Crystal record: Lu2AsTe (P3m1)

This crystal was built from Sc2AsTe (P63/mmc; itself a constructed crystal) by replacing Sc by Lu, then rearranging the As and Te atoms into a pattern of space group P3m1.

r2SCAN: meta-GGA DFT (our DFT code), gave the structure
PBEsol: plane-wave DFT (our DFT code), relaxed for itself

Computing times, on virtual CPUs of a shared AMD EPYC server
Method | k-points | One run
r2SCAN (our DFT code) | 9×9×1 | 83 s on 2 CPUs
r2SCAN (VASP) | 9×9×1 | not given
PBEsol (our DFT code) | 9×9×1 | 74 s on 1 CPU
r2SCAN+SOC (our DFT code) | 9×9×1 | 2.3 min on 4 CPUs
HISS+SOC (our DFT code) | 9×9×1 | 14 min on 16 CPUs
HSE06 (our DFT code) | 9×9×1 | 85 s on 12 CPUs
One run is the wall time to compute the 16-atom cell from scratch, at fixed geometry with those k-points, plus any analysis of its bands, orbitals and charges, which differs between methods.

The density of states is a broadened average over interpolated bands, and can be 20% or more from the value at the Fermi level itself. The k-mesh alone can make changes of about 3% in the density of states, so its trend here is hardly resolved.

The crystal is trigonal (P3m1). Its primitive cell in fractional coordinates:
a, b, c = 4.086, 4.086, 27.822 Å; α, β, γ = 90°, 90°, 120°
Lu 0.3333 0.6667 0.3048
Lu 0.3333 0.6667 0.8113
Lu 0.6667 0.3333 0.198
Lu 0.6667 0.3333 0.6763
Lu 0.6667 0.3333 0.0564
Lu 0.6667 0.3333 0.5561
Lu 0.3333 0.6667 0.4467
Lu 0.3333 0.6667 0.9501
As 0 0 0.003
As 0 0 0.4999
As 0 0 0.2515
As 0.3333 0.6667 0.6193
Te 0 0 0.7451
Te 0.3333 0.6667 0.1272
Te 0.6667 0.3333 0.3757
Te 0.6667 0.3333 0.8784

Method | Formation energy (eV/atom) | Volume per atom (Å³) | Density of states within 0.4 eV of E_F (states/eV per atom)
r2SCAN | −1.558 | 25.15 | 0.37
PBEsol | −1.363 | 24.31 | 0.38

It has no band gap in r2SCAN, and the states at the Fermi level are mainly Lu d. It has none in HISS+SOC or HSE06 either. Local-orbital PBEsol in the program CP2K has no result, as it failed a test of convergence. TM in the program VASP has no result, as it failed a test of convergence.

At 0 K, PBEsol finds no imaginary vibration at the zone centre, though the machine-learned potential PET-OMAD-S finds a vibration that is very soft or unstable. In r2SCAN another ordering, of space group P63/mmc, lies 53 meV/atom lower.